Relaxed structures from a DFT study of WOF4 adsorbed on Si-terminated tetragonal WSi2(112)

They can include metastable forms and reference structures, such as a clean host or a free molecule. Learned potentials proposed many of the starting structures, and made any amorphous part.

A slab (F4OSi60W25), relaxed in rev-vdW-DF2 with the first 48 atoms held:
90
Lattice="12.8777 0 0 -3.2607 9.6582 0 0 0 27.5" pbc="T T F"
Si 3.079 3.092 6
Si 9.518 3.092 6
Si -0.154 6.311 6
Si 6.285 6.311 6
Si 3.051 9.531 6
Si 9.49 9.531 6
Si 5.51 2.3 6.67
Si 11.949 2.3 6.67
Si 2.276 5.519 6.67
Si 8.715 5.519 6.67
Si -0.957 8.739 6.67
Si 5.482 8.739 6.67
W 1.479 1.485 7.322
W 7.918 1.485 7.322
W 4.685 4.705 7.322
W 11.124 4.705 7.322
W 1.451 7.924 7.322
W 7.89 7.924 7.322
Si 3.887 0.671 7.973
Si 10.326 0.671 7.973
Si 0.654 3.89 7.973
Si 7.093 3.89 7.973
Si 3.86 7.109 7.973
Si 10.299 7.109 7.973
Si 3.085 3.098 8.643
Si 9.524 3.098 8.643
Si -0.148 6.317 8.643
Si 6.29 6.317 8.643
Si 3.057 9.537 8.643
Si 9.496 9.537 8.643
W 5.493 2.283 9.294
W 11.932 2.283 9.294
W 2.26 5.503 9.294
W 8.699 5.503 9.294
W -0.973 8.722 9.294
W 5.465 8.722 9.294
Si 1.462 1.468 9.946
Si 7.901 1.468 9.946
Si 4.668 4.688 9.946
Si 11.107 4.688 9.946
Si 1.435 7.907 9.946
Si 7.874 7.907 9.946
Si 3.893 0.676 10.616
Si 10.332 0.676 10.616
Si 0.66 3.896 10.616
Si 7.099 3.896 10.616
Si 3.866 7.115 10.616
Si 10.304 7.115 10.616
W 3.077 3.091 11.263
W 9.516 3.09 11.27
W -0.156 6.309 11.266
W 6.289 6.31 11.264
W 3.049 9.533 11.266
W 9.49 9.528 11.269
Si 5.502 2.303 11.879
Si 11.944 2.299 11.878
Si 2.276 5.514 11.908
Si 8.708 5.52 11.88
Si -0.96 8.738 11.879
Si 5.479 8.737 11.878
Si 1.466 1.457 12.767
Si 7.9 1.457 12.762
Si 4.655 4.683 12.795
Si 11.11 4.676 12.762
Si 1.443 7.89 12.774
Si 7.875 7.897 12.766
W 3.916 0.707 13.18
W 10.356 0.703 13.178
W 0.681 3.921 13.173
W 7.121 3.92 13.177
W 3.891 7.143 13.152
W 10.332 7.141 13.178
Si 3.072 3.075 13.882
Si 9.524 3.05 13.886
Si -0.137 6.265 13.884
Si 6.287 6.278 13.885
Si 3.059 9.492 13.886
Si 9.497 9.493 13.884
Si -0.741 2.229 14.381
Si 5.665 2.246 14.382
Si 8.906 5.438 14.381
Si -0.766 8.659 14.381
Si 5.62 8.681 14.378
Si 2.42 5.474 14.479
F 2.638 7.827 16.845
F 4.548 6.067 16.955
F 0.88 5.967 17.274
F 2.798 4.187 17.39
W 2.743 6.059 17.47
O 2.874 6.306 19.145

A slab (F4OSi60W25), relaxed in rev-vdW-DF2 with the first 48 atoms held:
90
Lattice="12.8777 0 0 -3.2607 9.6582 0 0 0 27.5" pbc="T T F"
Si 3.079 3.092 6
Si 9.518 3.092 6
Si -0.154 6.311 6
Si 6.285 6.311 6
Si 3.051 9.531 6
Si 9.49 9.531 6
Si 5.51 2.3 6.67
Si 11.949 2.3 6.67
Si 2.276 5.519 6.67
Si 8.715 5.519 6.67
Si -0.957 8.739 6.67
Si 5.482 8.739 6.67
W 1.479 1.485 7.322
W 7.918 1.485 7.322
W 4.685 4.705 7.322
W 11.124 4.705 7.322
W 1.451 7.924 7.322
W 7.89 7.924 7.322
Si 3.887 0.671 7.973
Si 10.326 0.671 7.973
Si 0.654 3.89 7.973
Si 7.093 3.89 7.973
Si 3.86 7.109 7.973
Si 10.299 7.109 7.973
Si 3.085 3.098 8.643
Si 9.524 3.098 8.643
Si -0.148 6.317 8.643
Si 6.29 6.317 8.643
Si 3.057 9.537 8.643
Si 9.496 9.537 8.643
W 5.493 2.283 9.294
W 11.932 2.283 9.294
W 2.26 5.503 9.294
W 8.699 5.503 9.294
W -0.973 8.722 9.294
W 5.465 8.722 9.294
Si 1.462 1.468 9.946
Si 7.901 1.468 9.946
Si 4.668 4.688 9.946
Si 11.107 4.688 9.946
Si 1.435 7.907 9.946
Si 7.874 7.907 9.946
Si 3.893 0.676 10.616
Si 10.332 0.676 10.616
Si 0.66 3.896 10.616
Si 7.099 3.896 10.616
Si 3.866 7.115 10.616
Si 10.304 7.115 10.616
W 3.078 3.09 11.269
W 9.515 3.094 11.266
W -0.157 6.31 11.27
W 6.282 6.31 11.263
W 3.05 9.529 11.265
W 9.494 9.529 11.264
Si 5.507 2.299 11.879
Si 11.945 2.298 11.878
Si 2.272 5.518 11.878
Si 8.707 5.522 11.879
Si -0.964 8.739 11.88
Si 5.481 8.734 11.908
Si 1.464 1.458 12.766
Si 7.909 1.451 12.774
Si 4.672 4.676 12.767
Si 11.105 4.676 12.762
Si 1.438 7.895 12.761
Si 7.86 7.902 12.795
W 3.92 0.702 13.178
W 10.358 0.704 13.152
W 0.684 3.923 13.178
W 7.122 3.926 13.18
W 3.887 7.141 13.173
W 10.327 7.139 13.177
Si 3.085 3.054 13.884
Si 9.525 3.053 13.886
Si -0.148 6.27 13.886
Si 6.278 6.295 13.882
Si 3.068 9.484 13.884
Si 9.493 9.497 13.884
Si 5.701 2.22 14.381
Si 12.087 2.242 14.378
Si 2.464 5.449 14.381
Si 8.871 5.464 14.382
Si -0.765 8.657 14.381
Si 5.625 8.694 14.479
F 9 1.413 16.82
F 7.718 9.392 16.969
F 4.053 9.149 17.26
F 6.039 7.448 17.409
W 5.91 9.317 17.468
O 6.016 9.589 19.141

A slab (F4OSi60W25), relaxed in rev-vdW-DF2 with the first 48 atoms held:
90
Lattice="12.8777 0 0 -3.2607 9.6582 0 0 0 27.5" pbc="T T F"
Si 3.079 3.092 6
Si 9.518 3.092 6
Si -0.154 6.311 6
Si 6.285 6.311 6
Si 3.051 9.531 6
Si 9.49 9.531 6
Si 5.51 2.3 6.67
Si 11.949 2.3 6.67
Si 2.276 5.519 6.67
Si 8.715 5.519 6.67
Si -0.957 8.739 6.67
Si 5.482 8.739 6.67
W 1.479 1.485 7.322
W 7.918 1.485 7.322
W 4.685 4.705 7.322
W 11.124 4.705 7.322
W 1.451 7.924 7.322
W 7.89 7.924 7.322
Si 3.887 0.671 7.973
Si 10.326 0.671 7.973
Si 0.654 3.89 7.973
Si 7.093 3.89 7.973
Si 3.86 7.109 7.973
Si 10.299 7.109 7.973
Si 3.085 3.098 8.643
Si 9.524 3.098 8.643
Si -0.148 6.317 8.643
Si 6.29 6.317 8.643
Si 3.057 9.537 8.643
Si 9.496 9.537 8.643
W 5.493 2.283 9.294
W 11.932 2.283 9.294
W 2.26 5.503 9.294
W 8.699 5.503 9.294
W -0.973 8.722 9.294
W 5.465 8.722 9.294
Si 1.462 1.468 9.946
Si 7.901 1.468 9.946
Si 4.668 4.688 9.946
Si 11.107 4.688 9.946
Si 1.435 7.907 9.946
Si 7.874 7.907 9.946
Si 3.893 0.676 10.616
Si 10.332 0.676 10.616
Si 0.66 3.896 10.616
Si 7.099 3.896 10.616
Si 3.866 7.115 10.616
Si 10.304 7.115 10.616
W 3.076 3.094 11.266
W 9.517 3.09 11.269
W -0.157 6.31 11.263
W 6.282 6.31 11.27
W 3.056 9.529 11.264
W 9.489 9.529 11.266
Si 5.506 2.298 11.878
Si 11.946 2.299 11.879
Si 2.269 5.522 11.879
Si 8.711 5.518 11.878
Si -0.958 8.734 11.908
Si 5.475 8.739 11.88
Si 1.47 1.451 12.774
Si 7.903 1.458 12.766
Si 4.666 4.676 12.763
Si 11.111 4.676 12.767
Si 1.421 7.902 12.795
Si 7.877 7.895 12.762
W 3.919 0.704 13.152
W 10.359 0.702 13.178
W 0.683 3.926 13.18
W 7.123 3.923 13.178
W 3.888 7.139 13.177
W 10.326 7.14 13.173
Si 3.087 3.053 13.886
Si 9.524 3.054 13.884
Si -0.161 6.295 13.882
Si 6.291 6.27 13.886
Si 3.054 9.497 13.884
Si 9.507 9.485 13.884
Si -0.739 2.221 14.381
Si 5.648 2.242 14.378
Si 8.903 5.448 14.381
Si 2.431 5.465 14.382
Si 5.672 8.657 14.381
Si -0.813 8.693 14.479
F 2.649 1.386 16.846
F 1.318 9.305 16.951
F -2.349 9.165 17.279
F -0.411 7.406 17.387
W -0.486 9.278 17.47
O -0.354 9.524 19.145

A slab (F4OSi60W25), relaxed in rev-vdW-DF2 with the first 48 atoms held:
90
Lattice="12.8777 0 0 -3.2607 9.6582 0 0 0 27.5" pbc="T T F"
Si 3.079 3.092 6
Si 9.518 3.092 6
Si -0.154 6.311 6
Si 6.285 6.311 6
Si 3.051 9.531 6
Si 9.49 9.531 6
Si 5.51 2.3 6.67
Si 11.949 2.3 6.67
Si 2.276 5.519 6.67
Si 8.715 5.519 6.67
Si -0.957 8.739 6.67
Si 5.482 8.739 6.67
W 1.479 1.485 7.322
W 7.918 1.485 7.322
W 4.685 4.705 7.322
W 11.124 4.705 7.322
W 1.451 7.924 7.322
W 7.89 7.924 7.322
Si 3.887 0.671 7.973
Si 10.326 0.671 7.973
Si 0.654 3.89 7.973
Si 7.093 3.89 7.973
Si 3.86 7.109 7.973
Si 10.299 7.109 7.973
Si 3.085 3.098 8.643
Si 9.524 3.098 8.643
Si -0.148 6.317 8.643
Si 6.29 6.317 8.643
Si 3.057 9.537 8.643
Si 9.496 9.537 8.643
W 5.493 2.283 9.294
W 11.932 2.283 9.294
W 2.26 5.503 9.294
W 8.699 5.503 9.294
W -0.973 8.722 9.294
W 5.465 8.722 9.294
Si 1.462 1.468 9.946
Si 7.901 1.468 9.946
Si 4.668 4.688 9.946
Si 11.107 4.688 9.946
Si 1.435 7.907 9.946
Si 7.874 7.907 9.946
Si 3.893 0.676 10.616
Si 10.332 0.676 10.616
Si 0.66 3.896 10.616
Si 7.099 3.896 10.616
Si 3.866 7.115 10.616
Si 10.304 7.115 10.616
W 3.076 3.089 11.272
W 9.517 3.088 11.273
W -0.157 6.308 11.272
W 6.283 6.308 11.277
W 3.048 9.529 11.272
W 9.488 9.528 11.272
Si 5.503 2.3 11.878
Si 11.944 2.299 11.879
Si 2.27 5.519 11.878
Si 8.709 5.522 11.875
Si -0.961 8.739 11.879
Si 5.479 8.739 11.875
Si 1.467 1.454 12.758
Si 7.902 1.455 12.755
Si 4.669 4.673 12.764
Si 11.116 4.671 12.753
Si 1.438 7.893 12.759
Si 7.879 7.893 12.771
W 3.917 0.704 13.179
W 10.357 0.705 13.177
W 0.685 3.923 13.18
W 7.125 3.921 13.172
W 3.887 7.145 13.17
W 10.332 7.144 13.177
Si 3.09 3.049 13.89
Si 9.522 3.035 13.892
Si -0.144 6.266 13.89
Si 6.29 6.272 13.887
Si 3.057 9.486 13.893
Si 9.501 9.484 13.891
Si -0.709 2.198 14.381
Si 5.72 2.214 14.379
Si 2.49 5.431 14.38
Si 8.968 5.399 14.366
Si -0.741 8.643 14.381
Si 5.665 8.669 14.373
F 4.818 4.45 16.887
F 7.383 4.357 17.076
F 4.885 7.007 17.076
F 7.444 6.919 17.177
W 6.106 5.654 17.53
O 6.007 5.561 19.214

A slab (F4OSi60W25), relaxed in rev-vdW-DF2 with the first 48 atoms held:
90
Lattice="12.8777 0 0 -3.2607 9.6582 0 0 0 27.5" pbc="T T F"
Si 3.079 3.092 6
Si 9.518 3.092 6
Si -0.154 6.311 6
Si 6.285 6.311 6
Si 3.051 9.531 6
Si 9.49 9.531 6
Si 5.51 2.3 6.67
Si 11.949 2.3 6.67
Si 2.276 5.519 6.67
Si 8.715 5.519 6.67
Si -0.957 8.739 6.67
Si 5.482 8.739 6.67
W 1.479 1.485 7.322
W 7.918 1.485 7.322
W 4.685 4.705 7.322
W 11.124 4.705 7.322
W 1.451 7.924 7.322
W 7.89 7.924 7.322
Si 3.887 0.671 7.973
Si 10.326 0.671 7.973
Si 0.654 3.89 7.973
Si 7.093 3.89 7.973
Si 3.86 7.109 7.973
Si 10.299 7.109 7.973
Si 3.085 3.098 8.643
Si 9.524 3.098 8.643
Si -0.148 6.317 8.643
Si 6.29 6.317 8.643
Si 3.057 9.537 8.643
Si 9.496 9.537 8.643
W 5.493 2.283 9.294
W 11.932 2.283 9.294
W 2.26 5.503 9.294
W 8.699 5.503 9.294
W -0.973 8.722 9.294
W 5.465 8.722 9.294
Si 1.462 1.468 9.946
Si 7.901 1.468 9.946
Si 4.668 4.688 9.946
Si 11.107 4.688 9.946
Si 1.435 7.907 9.946
Si 7.874 7.907 9.946
Si 3.893 0.676 10.616
Si 10.332 0.676 10.616
Si 0.66 3.896 10.616
Si 7.099 3.896 10.616
Si 3.866 7.115 10.616
Si 10.304 7.115 10.616
W 3.077 3.091 11.263
W 9.515 3.09 11.27
W -0.156 6.309 11.266
W 6.289 6.31 11.265
W 3.049 9.533 11.266
W 9.49 9.528 11.269
Si 5.502 2.303 11.879
Si 11.944 2.299 11.879
Si 2.275 5.514 11.908
Si 8.708 5.52 11.88
Si -0.96 8.738 11.879
Si 5.479 8.737 11.878
Si 1.467 1.456 12.767
Si 7.9 1.457 12.762
Si 4.655 4.682 12.794
Si 11.11 4.675 12.761
Si 1.443 7.889 12.773
Si 7.876 7.897 12.766
W 3.916 0.707 13.18
W 10.356 0.703 13.178
W 0.681 3.921 13.173
W 7.121 3.92 13.177
W 3.891 7.143 13.152
W 10.332 7.141 13.178
Si 9.524 3.049 13.886
Si 3.073 3.074 13.882
Si -0.137 6.264 13.884
Si 6.287 6.277 13.885
Si 3.059 9.49 13.887
Si 9.497 9.492 13.884
Si -0.738 2.226 14.38
Si 5.67 2.241 14.381
Si 8.91 5.435 14.38
Si -0.762 8.656 14.38
Si 5.624 8.677 14.378
Si 2.423 5.471 14.48
F 2.518 7.833 16.831
F 4.51 6.167 16.973
F 0.847 5.894 17.263
F 2.847 4.209 17.403
W 2.703 6.077 17.471
O 2.806 6.341 19.146
